Relaxed structures: Fm-3m Pt(111) on P4/mbm Nb3Si2(100)

17 cells of Pt(111) on 5 of Nb3Si2(100), with [2-31] along [01-1]; the film is strained by +2.9% and +0.2% in the plane and −1.8% along its normal. The learned potential PET-MAD placed the film on the substrate, for up to three pairs of terminations. DFT then relaxed up to 6 Å on each side of the interface, with the rest of the substrate held and the rest of the film rigid, and the same atoms of each slab alone.

The interface (Nb60Pt102Si40), relaxed in r2SCAN+rVV10:
202
Lattice="3.4974 6.7197 0 -13.9897 6.7197 0 0 0 40.32" pbc="T T F"
Si -3.495 2.486 7.44
Si 0.002 2.486 7.44
Si -10.49 9.206 7.44
Si -6.993 9.206 7.44
Si -3.495 9.206 7.44
Nb -8.742 4.305 7.994
Nb -5.245 4.305 7.994
Nb -1.747 4.305 7.994
Nb 1.75 4.305 7.994
Nb -8.742 11.025 7.994
Nb -1.749 1.18 8.887
Nb -12.241 7.9 8.887
Nb -8.744 7.9 8.887
Nb -5.246 7.9 8.887
Nb -1.749 7.9 8.887
Si -10.491 5.9 9.008
Si -6.993 5.9 9.008
Si -3.496 5.9 9.008
Si 0.002 5.9 9.008
Si -10.491 12.62 9.008
Nb -6.993 3.363 9.998
Nb -3.496 3.364 9.998
Nb 0.002 3.363 9.998
Nb -10.491 10.083 9.998
Nb -6.993 10.083 9.998
Si -0.001 0.83 10.811
Si -10.493 7.55 10.811
Si -6.996 7.55 10.811
Si -3.499 7.55 10.811
Si -0.001 7.55 10.811
Nb -8.744 5.587 11.165
Nb -5.246 5.587 11.165
Nb -1.749 5.587 11.165
Nb 1.748 5.587 11.165
Nb -8.744 12.307 11.165
Nb -1.749 2.194 12.195
Nb -12.241 8.914 12.195
Nb -8.744 8.914 12.195
Nb -5.247 8.914 12.195
Nb -1.749 8.914 12.195
Si -6.995 4.215 12.475
Si -3.497 4.215 12.475
Si 0 4.215 12.475
Si -10.492 10.934 12.475
Si -6.995 10.934 12.475
Nb 0 0 13.329
Nb -10.492 6.72 13.329
Nb -6.995 6.72 13.329
Nb -3.497 6.72 13.329
Nb 0 6.72 13.329
Si -3.497 2.505 14.184
Si 0 2.505 14.184
Si -10.492 9.225 14.184
Si -6.995 9.225 14.184
Si -3.497 9.225 14.184
Nb -8.744 4.514 14.483
Nb -5.246 4.514 14.483
Nb -1.749 4.514 14.483
Nb 1.749 4.514 14.483
Nb -8.744 11.233 14.483
Nb -1.735 1.144 15.506
Nb -8.748 7.847 15.521
Nb -12.245 7.871 15.532
Nb -5.249 7.864 15.51
Nb -1.753 7.85 15.502
Si 0.003 5.849 15.823
Si -10.499 5.85 15.84
Si -7.004 5.854 15.833
Si -3.495 5.868 15.823
Si -10.485 12.593 15.833
Nb 0.02 3.35 16.729
Nb -3.487 3.378 16.709
Nb -6.991 10.071 16.722
Nb -3.509 10.073 16.725
Nb -10.497 10.07 16.75
Si -10.529 7.51 17.542
Si -6.959 7.545 17.522
Si -3.54 7.55 17.529
Si 0.037 7.562 17.47
Si 0.01 0.867 17.605
Nb -8.749 5.521 17.791
Nb -5.242 5.547 17.774
Nb -1.746 5.54 17.773
Nb 1.78 5.591 17.771
Nb -8.777 12.271 17.783
Nb -8.766 8.889 18.683
Nb -1.731 8.905 18.659
Nb -1.8 2.312 18.811
Nb -12.188 8.911 18.927
Nb -5.253 8.975 18.905
Si 0.219 4.199 19.254
Si -6.75 4.21 19.409
Si -3.734 4.219 19.429
Si -7.292 10.892 19.375
Si -10.442 10.96 19.456
Nb -0.012 6.792 19.947
Nb -7.027 6.812 20.022
Nb -3.38 6.812 20.039
Nb -10.483 6.747 20.093
Nb -0.228 0.145 20.171
Pt -8.808 4.633 20.528
Pt -1.656 4.695 20.541
Pt -3.82 2.534 21.145
Pt -10.051 9.166 21.129
Pt -3.145 9.283 21.12
Pt -7.267 9.275 21.164
Pt 1.046 3.68 21.403
Pt -1.127 2.122 21.597
Pt -5.185 7.67 21.69
Pt -12.313 7.759 21.662
Pt -10.543 11.707 21.831
Pt -3.951 5.128 21.928
Pt -6.591 5.175 21.948
Pt -7.867 11.791 21.856
Pt 1.231 6.43 22.009
Pt -8.732 6.978 21.982
Pt -1.636 7.109 21.969
Pt -4.021 9.505 23.752
Pt -6.663 10.28 23.831
Pt -0.113 3.193 23.907
Pt -1.326 8.839 23.943
Pt -11.422 9.132 23.872
Pt -2.718 4.014 24.001
Pt -10.778 6.473 24.014
Pt -3.417 6.824 24.025
Pt -13.514 7.139 23.971
Pt -8.739 8.491 24.044
Pt -2.17 1.33 24.067
Pt 1.957 5.053 24.118
Pt -8.172 5.481 24.1
Pt -0.689 5.923 24.085
Pt -6.135 7.529 24.088
Pt -9.314 11.135 24.097
Pt -5.391 4.783 24.184
Pt 1.009 2 26.217
Pt -10.313 7.939 26.243
Pt -2.906 8.355 26.213
Pt -5.574 9.154 26.197
Pt -1.65 2.814 26.255
Pt -4.329 3.555 26.285
Pt -7.045 4.33 26.259
Pt 0.37 4.744 26.269
Pt -9.733 5.157 26.251
Pt -2.311 5.582 26.272
Pt -12.377 5.98 26.273
Pt -4.964 6.385 26.304
Pt 2.446 6.732 26.255
Pt -7.659 7.133 26.28
Pt -0.227 7.542 26.26
Pt -8.222 9.921 26.275
Pt -10.914 10.649 26.279
Pt -0.571 1.575 28.462
Pt -3.245 2.366 28.462
Pt -5.92 3.156 28.462
Pt 1.486 3.552 28.462
Pt -1.188 4.342 28.462
Pt -3.863 5.133 28.462
Pt -6.537 5.923 28.462
Pt 0.869 6.319 28.462
Pt -9.212 6.714 28.462
Pt -1.805 7.109 28.462
Pt -11.886 7.504 28.462
Pt -4.48 7.9 28.462
Pt -7.154 8.69 28.462
Pt -9.829 9.481 28.462
Pt -5.097 10.667 28.462
Pt -7.771 11.457 28.462
Pt -10.446 12.248 28.462
Pt -2.145 1.17 30.667
Pt -0.087 3.147 30.667
Pt -2.762 3.937 30.667
Pt -5.436 4.728 30.667
Pt 1.97 5.123 30.667
Pt -8.111 5.518 30.667
Pt -0.705 5.914 30.667
Pt -10.785 6.309 30.667
Pt -3.379 6.704 30.667
Pt -13.46 7.099 30.667
Pt -6.054 7.495 30.667
Pt -8.728 8.285 30.667
Pt -1.322 8.681 30.667
Pt -11.403 9.076 30.667
Pt -3.996 9.471 30.667
Pt -6.671 10.262 30.667
Pt -9.345 11.052 30.667
Pt 1.014 1.955 32.911
Pt -1.66 2.745 32.911
Pt -4.335 3.536 32.911
Pt -7.009 4.326 32.911
Pt 0.397 4.722 32.911
Pt -9.684 5.117 32.911
Pt -2.277 5.512 32.911
Pt -4.952 6.303 32.911
Pt 2.455 6.698 32.911
Pt -7.626 7.093 32.911
Pt -0.22 7.488 32.911
Pt -10.301 7.884 32.911
Pt -2.894 8.279 32.911
Pt -5.569 9.07 32.911
Pt -8.243 9.86 32.911
Pt -10.918 10.651 32.911
Pt -8.861 12.627 32.911

The strained slab of Fm-3m Pt(111) alone (Pt102), relaxed in r2SCAN+rVV10:
102
Lattice="3.4974 6.7197 0 -13.9897 6.7197 0 0 0 25.6" pbc="T T F"
Pt -0.601 1.688 7.285
Pt -3.275 2.478 7.284
Pt -5.949 3.269 7.285
Pt 1.457 3.664 7.285
Pt -1.217 4.455 7.285
Pt -3.892 5.245 7.285
Pt -6.567 6.035 7.285
Pt 0.84 6.431 7.285
Pt -9.241 6.826 7.285
Pt -1.835 7.222 7.285
Pt -11.915 7.617 7.285
Pt -4.509 8.012 7.285
Pt -7.183 8.803 7.285
Pt -9.858 9.594 7.285
Pt -5.126 10.779 7.285
Pt -7.801 11.569 7.285
Pt -10.475 12.36 7.285
Pt -2.18 1.268 9.522
Pt -0.123 3.245 9.521
Pt -2.797 4.035 9.521
Pt -5.472 4.826 9.522
Pt 1.935 5.221 9.522
Pt -8.146 5.616 9.522
Pt -0.74 6.011 9.521
Pt -10.821 6.407 9.521
Pt -3.414 6.802 9.521
Pt -13.495 7.198 9.521
Pt -6.089 7.593 9.522
Pt -8.764 8.383 9.521
Pt -1.357 8.778 9.521
Pt -11.438 9.174 9.522
Pt -4.032 9.569 9.521
Pt -6.706 10.359 9.521
Pt -9.381 11.15 9.522
Pt 0.974 2.038 11.711
Pt -1.7 2.828 11.711
Pt -4.375 3.619 11.711
Pt -7.05 4.409 11.711
Pt 0.357 4.805 11.712
Pt -9.724 5.2 11.711
Pt -2.318 5.595 11.711
Pt -12.399 5.991 11.711
Pt -4.992 6.386 11.711
Pt 2.414 6.781 11.712
Pt -7.667 7.176 11.711
Pt -0.26 7.571 11.711
Pt -10.341 7.967 11.711
Pt -2.935 8.362 11.711
Pt -5.609 9.153 11.712
Pt -8.284 9.943 11.711
Pt -10.958 10.734 11.711
Pt -0.596 1.618 13.901
Pt -3.27 2.408 13.901
Pt -5.945 3.199 13.901
Pt 1.461 3.594 13.901
Pt -1.213 4.385 13.901
Pt -3.888 5.175 13.901
Pt -6.562 5.966 13.901
Pt 0.844 6.361 13.901
Pt -9.237 6.756 13.901
Pt -1.83 7.152 13.901
Pt -11.911 7.547 13.901
Pt -4.505 7.942 13.901
Pt -7.179 8.733 13.901
Pt -9.854 9.523 13.901
Pt -5.122 10.709 13.901
Pt -7.796 11.5 13.901
Pt -10.471 12.29 13.901
Pt -2.17 1.213 16.106
Pt -0.112 3.189 16.106
Pt -2.787 3.98 16.106
Pt -5.461 4.77 16.106
Pt 1.945 5.165 16.106
Pt -8.136 5.561 16.106
Pt -0.73 5.956 16.106
Pt -10.81 6.351 16.106
Pt -3.404 6.747 16.106
Pt -13.485 7.142 16.106
Pt -6.079 7.537 16.106
Pt -8.753 8.328 16.106
Pt -1.347 8.723 16.106
Pt -11.428 9.118 16.106
Pt -4.021 9.513 16.106
Pt -6.696 10.304 16.106
Pt -9.37 11.095 16.106
Pt 0.989 1.997 18.35
Pt -1.685 2.788 18.35
Pt -4.36 3.578 18.35
Pt -7.034 4.369 18.35
Pt 0.372 4.764 18.35
Pt -9.709 5.159 18.35
Pt -2.302 5.555 18.35
Pt -12.383 5.95 18.35
Pt -4.977 6.345 18.35
Pt 2.43 6.74 18.35
Pt -7.651 7.136 18.35
Pt -0.245 7.531 18.35
Pt -10.326 7.926 18.35
Pt -2.919 8.322 18.35
Pt -5.594 9.112 18.35
Pt -8.268 9.903 18.35
Pt -10.943 10.693 18.35

The interface (Nb60Pt102Si40), relaxed in r2SCAN+rVV10:
202
Lattice="3.4974 6.7197 0 -13.9897 6.7197 0 0 0 38.4" pbc="T T F"
Nb -10.493 6.678 6.609
Nb -6.995 6.678 6.609
Nb -3.498 6.678 6.609
Nb -0.001 6.678 6.609
Nb -10.493 13.398 6.609
Si -3.496 2.564 7.045
Si 0.001 2.564 7.045
Si -10.491 9.284 7.045
Si -6.994 9.284 7.045
Si -3.496 9.284 7.045
Nb -8.742 4.481 7.701
Nb -5.245 4.481 7.701
Nb -1.747 4.481 7.701
Nb 1.75 4.481 7.701
Nb -8.742 11.201 7.701
Nb -1.748 1.118 8.481
Nb -12.24 7.837 8.481
Nb -8.743 7.837 8.481
Nb -5.245 7.837 8.481
Nb -1.748 7.837 8.481
Si -10.491 5.838 8.961
Si -6.994 5.838 8.961
Si -3.496 5.838 8.961
Si 0.001 5.838 8.961
Si -10.491 12.557 8.961
Nb -3.499 3.339 9.705
Nb -0.002 3.339 9.705
Nb -10.494 10.059 9.705
Nb -6.997 10.059 9.705
Nb -3.499 10.059 9.705
Si 0 0.865 10.57
Si -10.492 7.585 10.57
Si -6.995 7.585 10.57
Si -3.497 7.585 10.57
Si 0 7.585 10.57
Nb -8.743 5.6 10.924
Nb -5.246 5.6 10.924
Nb -1.748 5.6 10.924
Nb 1.749 5.6 10.924
Nb -8.743 12.319 10.924
Nb -1.749 2.206 11.923
Nb -12.241 8.926 11.923
Nb -8.744 8.926 11.923
Nb -5.246 8.926 11.923
Nb -1.749 8.926 11.923
Si -6.995 4.215 12.222
Si -3.497 4.215 12.222
Si 0 4.215 12.222
Si -10.492 10.934 12.222
Si -6.995 10.934 12.222
Nb 0 0 13.077
Nb -10.492 6.72 13.077
Nb -6.995 6.72 13.077
Nb -3.497 6.72 13.077
Nb 0 6.72 13.077
Si -3.507 2.511 13.935
Si -3.493 9.249 13.95
Si -0.007 2.524 13.952
Si -10.499 9.243 13.955
Si -6.988 9.242 13.95
Nb -8.74 4.523 14.227
Nb -5.239 4.518 14.217
Nb -1.767 4.501 14.218
Nb 1.742 4.512 14.222
Nb -8.743 11.23 14.224
Nb -1.761 1.112 15.241
Nb -12.256 7.854 15.256
Nb -8.745 7.858 15.251
Nb -5.234 7.872 15.262
Nb -1.762 7.854 15.254
Si -0.038 5.834 15.572
Si -10.503 5.862 15.578
Si -6.971 5.873 15.564
Si -3.491 5.869 15.586
Si -10.485 12.568 15.572
Nb -0.034 3.347 16.51
Nb -6.973 3.369 16.502
Nb -3.498 3.351 16.463
Nb -10.501 10.081 16.516
Nb -6.991 10.099 16.5
Si -0.02 0.837 17.227
Si 0.01 7.545 17.197
Si -10.495 7.58 17.215
Si -6.97 7.596 17.224
Nb 1.733 5.434 17.436
Si -3.521 7.512 17.354
Nb -8.719 5.504 17.455
Nb -5.216 5.545 17.486
Nb -8.753 12.243 17.533
Nb -1.791 5.549 17.561
Nb -1.756 8.899 18.546
Nb -1.791 2.248 18.609
Nb -8.727 8.999 18.591
Nb -5.201 8.994 18.634
Nb -12.258 8.848 18.682
Si -3.556 4.173 18.991
Si -6.941 4.35 19.035
Si 0.032 4.212 19.077
Si -10.569 10.945 19.107
Si -6.912 10.972 19.083
Pt 0.122 6.734 19.385
Pt -10.31 6.777 19.375
Pt -7.036 6.827 19.409
Pt 3.249 6.75 19.398
Pt -1.837 4.524 20.488
Pt -5.098 4.98 20.482
Pt -8.73 11.368 20.502
Pt 1.701 4.816 20.626
Pt -8.687 4.914 20.575
Pt -3.653 2.304 20.715
Pt -0.185 2.42 20.723
Pt -2.233 7.121 20.667
Pt -10.392 9.131 20.749
Pt -7.081 9.17 20.715
Pt -3.231 9.545 20.779
Pt -4.882 7.571 20.883
Pt -12.263 7.319 21.025
Pt -8.088 6.807 22.695
Pt -0.067 4.484 22.783
Pt 1.999 6.42 22.817
Pt -6.695 11.562 22.835
Pt -2.035 2.497 22.884
Pt -4.793 3.318 22.927
Pt -2.742 5.277 22.9
Pt -0.592 7.256 22.863
Pt -8.69 9.584 22.909
Pt -11.389 10.415 22.947
Pt -7.532 4.134 22.966
Pt -5.474 5.989 22.965
Pt -10.652 7.589 23.014
Pt -3.32 8.005 23.03
Pt -9.368 12.321 22.97
Pt 0.597 1.681 23.117
Pt -5.993 8.798 23.062
Pt 1.499 4.884 25.144
Pt -8.584 5.305 25.149
Pt -1.136 5.685 25.127
Pt 0.927 7.654 25.126
Pt -0.526 2.933 25.183
Pt -3.186 3.696 25.159
Pt -5.884 4.462 25.187
Pt -11.236 6.061 25.182
Pt -3.827 6.434 25.187
Pt -13.936 6.812 25.194
Pt -6.518 7.213 25.181
Pt -9.122 8.037 25.155
Pt -1.73 8.435 25.171
Pt -11.805 8.846 25.223
Pt -4.414 9.235 25.209
Pt -7.103 10.03 25.175
Pt -9.781 10.788 25.185
Pt -1.011 1.357 27.378
Pt -3.685 2.148 27.378
Pt 1.047 3.333 27.378
Pt -1.628 4.124 27.378
Pt -4.302 4.915 27.378
Pt -6.977 5.705 27.378
Pt 0.43 6.101 27.378
Pt -9.651 6.496 27.378
Pt -2.245 6.891 27.378
Pt -12.326 7.286 27.378
Pt -4.919 7.682 27.378
Pt -7.594 8.472 27.378
Pt -10.268 9.263 27.378
Pt -2.862 9.658 27.378
Pt -5.537 10.448 27.378
Pt -8.211 11.239 27.378
Pt -10.886 12.03 27.378
Pt 0.563 1.762 29.582
Pt -2.111 2.553 29.582
Pt -4.786 3.343 29.582
Pt -7.46 4.134 29.582
Pt -0.054 4.529 29.582
Pt -10.135 4.924 29.582
Pt -2.728 5.32 29.582
Pt -5.403 6.11 29.582
Pt 2.003 6.505 29.582
Pt -8.077 6.901 29.582
Pt -0.671 7.296 29.582
Pt -10.752 7.691 29.582
Pt -3.346 8.087 29.582
Pt -6.02 8.877 29.582
Pt -8.695 9.668 29.582
Pt -11.369 10.458 29.582
Pt -9.312 12.435 29.582
Pt 0.079 0.187 31.826
Pt -0.539 2.954 31.826
Pt -3.213 3.745 31.826
Pt -5.888 4.535 31.826
Pt 1.519 4.93 31.826
Pt -8.562 5.326 31.826
Pt -1.156 5.721 31.826
Pt -11.237 6.116 31.826
Pt -3.83 6.512 31.826
Pt -6.505 7.302 31.826
Pt 0.901 7.697 31.826
Pt -9.179 8.093 31.826
Pt -1.773 8.488 31.826
Pt -11.854 8.883 31.826
Pt -4.447 9.279 31.826
Pt -7.122 10.069 31.826
Pt -9.796 10.86 31.826

The interface (Nb60Pt102Si40), relaxed in r2SCAN+rVV10:
202
Lattice="3.4974 6.7197 0 -13.9897 6.7197 0 0 0 38.4" pbc="T T F"
Nb -1.749 1.27 6.702
Si -10.494 5.93 6.741
Si -6.996 5.93 6.741
Si -3.499 5.93 6.741
Si -0.001 5.93 6.741
Nb -12.242 7.99 6.702
Nb -8.744 7.99 6.702
Nb -5.247 7.99 6.702
Nb -1.749 7.99 6.702
Si -10.494 12.65 6.741
Nb -6.997 3.372 7.602
Nb -3.499 3.372 7.602
Nb -0.002 3.372 7.602
Nb -10.494 10.092 7.602
Nb -6.997 10.092 7.602
Si -0.001 0.862 8.504
Si -10.493 7.582 8.504
Si -6.996 7.582 8.504
Si -3.499 7.582 8.504
Si -0.001 7.582 8.504
Nb -8.744 5.603 8.833
Nb -5.246 5.603 8.833
Nb -1.749 5.603 8.833
Nb 1.749 5.603 8.833
Nb -8.744 12.323 8.833
Nb -1.749 2.197 9.85
Nb -12.242 8.917 9.85
Nb -8.744 8.917 9.85
Nb -5.247 8.917 9.85
Nb -1.749 8.917 9.85
Si -6.996 4.182 10.107
Si -3.498 4.182 10.107
Si -0.001 4.182 10.107
Si -10.493 10.902 10.107
Si -6.996 10.902 10.107
Nb -10.494 6.71 10.982
Nb -6.997 6.71 10.982
Nb -3.499 6.71 10.982
Nb -0.002 6.71 10.982
Nb -10.494 13.43 10.982
Si -3.497 2.505 11.823
Si 0 2.505 11.823
Si -10.492 9.225 11.823
Si -6.995 9.225 11.823
Si -3.497 9.225 11.823
Nb -8.744 4.514 12.122
Nb -5.246 4.514 12.122
Nb -1.749 4.514 12.122
Nb 1.749 4.514 12.122
Nb -8.744 11.233 12.122
Nb -1.749 1.154 13.174
Nb -12.241 7.874 13.174
Nb -8.744 7.874 13.174
Nb -5.246 7.874 13.174
Nb -1.749 7.874 13.174
Si -10.492 5.865 13.473
Si -6.995 5.865 13.473
Si -3.497 5.865 13.473
Si 0 5.865 13.473
Si -10.492 12.585 13.473
Nb -3.489 3.344 14.325
Nb -0.011 3.341 14.32
Nb -10.493 10.057 14.313
Nb -6.997 10.052 14.338
Nb -3.493 10.073 14.336
Si -0.008 0.811 15.223
Si -10.484 7.539 15.214
Si -3.488 7.564 15.199
Si -6.993 7.524 15.268
Si 0.021 7.543 15.253
Nb -1.726 5.595 15.448
Nb 1.76 5.573 15.44
Nb -8.736 5.564 15.468
Nb -5.237 5.584 15.461
Nb -8.737 12.288 15.452
Nb -12.261 8.946 16.429
Nb -1.729 2.254 16.48
Nb -8.741 8.944 16.487
Nb -5.243 8.962 16.471
Nb -1.726 8.972 16.474
Si -10.493 10.919 16.749
Si -6.973 4.224 16.812
Si 0.015 4.246 16.769
Si -3.468 4.271 16.769
Si -7.005 10.963 16.803
Nb -3.432 6.779 17.727
Nb -13.951 6.735 17.831
Nb -10.516 6.724 17.783
Nb 0.034 6.812 17.92
Nb -7.005 6.762 17.957
Nb 1.764 4.671 18.529
Si -3.512 2.69 18.568
Nb -8.722 4.579 18.619
Nb -5.225 4.681 18.598
Nb -1.68 4.663 18.586
Si -10.716 9.194 18.575
Si -7.013 9.333 18.604
Nb -8.848 11.262 18.615
Si 0.039 2.559 18.655
Si -3.521 9.179 18.656
Pt -11.915 6.683 20.223
Pt -1.915 6.743 20.217
Pt -4.573 6.907 20.197
Pt -9.28 6.529 20.252
Pt -0.519 0.829 20.357
Pt -3.117 1.623 20.549
Pt 0.596 5.712 20.542
Pt -7.012 8.018 20.526
Pt -12.251 9.451 20.53
Pt -5.615 2.771 20.573
Pt -3.456 4.446 20.637
Pt -6.859 5.276 20.56
Pt -9.504 9.203 20.554
Pt -7.21 10.876 20.629
Pt -10.592 11.655 20.608
Pt -4.761 9.662 20.674
Pt -0.882 3.454 20.758
Pt -10.159 7.307 22.715
Pt -2.776 7.646 22.71
Pt -4.793 5.701 22.766
Pt 2.574 6.152 22.834
Pt -12.824 8.025 22.787
Pt -8.651 12.049 22.767
Pt -1.538 2.082 22.912
Pt -4.154 2.948 22.878
Pt -6.817 3.735 22.903
Pt 0.624 4.121 22.888
Pt -9.436 4.55 22.909
Pt -2.045 4.922 22.876
Pt -7.516 6.539 22.859
Pt -0.128 6.899 22.887
Pt -5.423 8.393 22.886
Pt -8.039 9.31 22.859
Pt -10.733 10.084 22.868
Pt -3.205 6.137 25.048
Pt -11.234 8.502 25.041
Pt 0.094 2.547 25.078
Pt -2.582 3.364 25.102
Pt -5.244 4.171 25.082
Pt 2.162 4.552 25.083
Pt -7.917 4.953 25.107
Pt -0.525 5.332 25.108
Pt -10.605 5.765 25.063
Pt -13.278 6.516 25.053
Pt -5.885 6.896 25.085
Pt 1.509 7.298 25.105
Pt -8.583 7.733 25.061
Pt -1.19 8.117 25.073
Pt -3.826 8.875 25.069
Pt -6.486 9.685 25.098
Pt -9.146 10.507 25.077
Pt -0.398 1.019 27.28
Pt -3.073 1.81 27.28
Pt -1.016 3.786 27.28
Pt -3.69 4.577 27.28
Pt -6.365 5.367 27.28
Pt 1.042 5.763 27.28
Pt -9.039 6.158 27.28
Pt -1.633 6.553 27.28
Pt -11.714 6.948 27.28
Pt -4.307 7.344 27.28
Pt -6.982 8.134 27.28
Pt -9.656 8.925 27.28
Pt -2.25 9.32 27.28
Pt -12.331 9.716 27.28
Pt -4.924 10.111 27.28
Pt -7.599 10.901 27.28
Pt -10.273 11.692 27.28
Pt -1.499 2.215 29.484
Pt -4.174 3.005 29.484
Pt -6.848 3.796 29.484
Pt 0.558 4.191 29.484
Pt -9.523 4.587 29.484
Pt -2.116 4.982 29.484
Pt -4.791 5.772 29.484
Pt 2.615 6.168 29.484
Pt -7.465 6.563 29.484
Pt -0.059 6.958 29.484
Pt -10.14 7.354 29.484
Pt -2.733 7.749 29.484
Pt -12.814 8.144 29.484
Pt -5.408 8.539 29.484
Pt -8.082 9.33 29.484
Pt -10.757 10.12 29.484
Pt -8.7 12.097 29.484
Pt 0.074 2.616 31.728
Pt -2.601 3.407 31.728
Pt -5.276 4.197 31.728
Pt 2.131 4.593 31.728
Pt -7.95 4.988 31.728
Pt -0.544 5.383 31.728
Pt -10.624 5.779 31.728
Pt -3.218 6.174 31.728
Pt -13.299 6.569 31.728
Pt -5.893 6.964 31.728
Pt 1.514 7.36 31.728
Pt -8.567 7.755 31.728
Pt -1.161 8.15 31.728
Pt -11.242 8.546 31.728
Pt -3.835 8.941 31.728
Pt -6.51 9.731 31.728
Pt -9.184 10.522 31.728
